Relaxed surfaces of HfZr4N6 (C2/m)

Miller indices refer to the conventional cell with roughly a = 5.5 Å, b = 9.6 Å, c = 5.5 Å, beta = 109.5°. A slab's termination, or an adsorbate's site, needn't be the most stable one. Unless it was free, the lattice is the bulk crystal's, which may come from another functional.

A (131) slab (5 Hf, 30 N and 20 Zr atoms), relaxed in r2SCAN:
55
Lattice="7.1759 0 0 2.8424 8.6309 0 0 0 24.293" pbc="T T F"
N 7.17 0.007 7.413
N 2.882 1.434 7.613
Zr 3.699 3.654 7.623
Zr 7.866 2.222 7.698
N 5.715 2.714 7.685
N 1.607 4.242 7.654
N 4.102 5.842 7.668
Zr 9.208 6.422 7.69
N 7.172 7.361 7.691
Zr 4.909 7.883 7.734
Hf 5.077 0.693 7.789
N 3.594 3.602 9.693
N 7.892 2.252 9.778
N 9.258 6.381 9.799
N 5.053 7.88 9.838
N 4.948 0.741 9.856
Zr 2.82 1.443 9.93
Zr 5.755 2.919 9.944
Hf 8.582 4.32 9.929
Zr 4.291 5.749 9.937
Zr 7.164 7.101 9.87
N 6.461 5.02 9.978
Zr 5.019 0.711 12.118
N 2.877 1.341 12.146
Zr 0.784 2.137 12.071
N 8.537 4.348 12.122
N 4.283 5.83 12.147
N 7.133 7.218 12.059
Hf 5.001 7.901 12.146
N 5.799 2.823 12.171
Zr 6.376 5.034 12.222
Zr 2.141 6.46 12.175
N 2.869 8.584 12.234
N 7.875 2.151 14.315
Zr 1.405 4.252 14.349
Zr 7.172 0.07 14.423
Zr 2.868 1.422 14.356
Hf 5.754 2.851 14.364
Zr 4.34 5.728 14.363
N 2.211 6.43 14.437
N 5.078 0.79 14.494
N 6.444 4.919 14.515
N 4.949 7.922 14.455
N 3.566 3.569 14.6
Hf 9.259 6.477 16.504
Zr 5.128 0.749 16.603
N 3.058 1.328 16.625
N 5.553 2.929 16.639
N 8.621 4.457 16.608
Zr 6.47 4.949 16.595
Zr 5.093 7.919 16.559
N 2.831 8.441 16.602
Zr 3.461 3.517 16.67
N 4.278 5.737 16.68
N 7.166 7.164 16.88

A (10-1) slab (5 Hf, 30 N and 20 Zr atoms), relaxed in r2SCAN:
55
Lattice="6.4358 0 0 0 9.6244 0 0 0 24.3178" pbc="T T F"
N 3.184 0 7.379
N 6.311 3.096 7.65
Hf 4.866 4.812 7.629
N 6.311 6.529 7.65
N 0.054 0 7.673
Zr 1.648 1.673 7.713
N 3.342 3.089 7.698
N 3.342 6.535 7.698
Zr 1.648 7.951 7.713
Zr 4.805 1.568 7.774
Zr 4.805 8.057 7.774
N 4.833 4.812 9.65
N 1.569 1.654 9.808
N 1.569 7.97 9.808
Hf 0.058 0 9.895
N 4.936 1.632 9.876
Zr 3.224 3.234 9.928
Zr 0.042 3.289 9.93
Zr 0.042 6.336 9.93
Zr 3.224 6.391 9.928
N 4.936 7.993 9.876
N 1.663 4.812 9.984
N 0.007 0 12.06
Zr 1.647 1.535 12.159
Zr 4.865 1.599 12.159
N 0.101 3.157 12.153
N 3.194 3.157 12.165
Hf 1.647 4.812 12.159
N 0.101 6.467 12.153
N 3.194 6.467 12.165
Zr 4.865 8.026 12.159
Zr 1.647 8.09 12.159
N 3.287 0 12.258
N 1.631 4.812 14.334
Hf 3.236 0 14.423
N 4.794 1.632 14.442
Zr 0.07 3.234 14.39
Zr 3.253 3.289 14.388
Zr 3.253 6.336 14.388
Zr 0.07 6.391 14.39
N 4.794 7.993 14.442
N 1.725 1.654 14.509
N 1.725 7.97 14.509
N 4.897 4.812 14.668
Zr 4.925 1.568 16.543
Zr 4.925 8.057 16.543
N 3.241 0 16.645
Zr 1.646 1.673 16.605
N 6.388 3.089 16.62
N 6.388 6.535 16.62
Zr 1.646 7.951 16.605
N 3.419 3.096 16.668
Hf 4.864 4.812 16.689
N 3.419 6.529 16.668
N 0.111 0 16.938
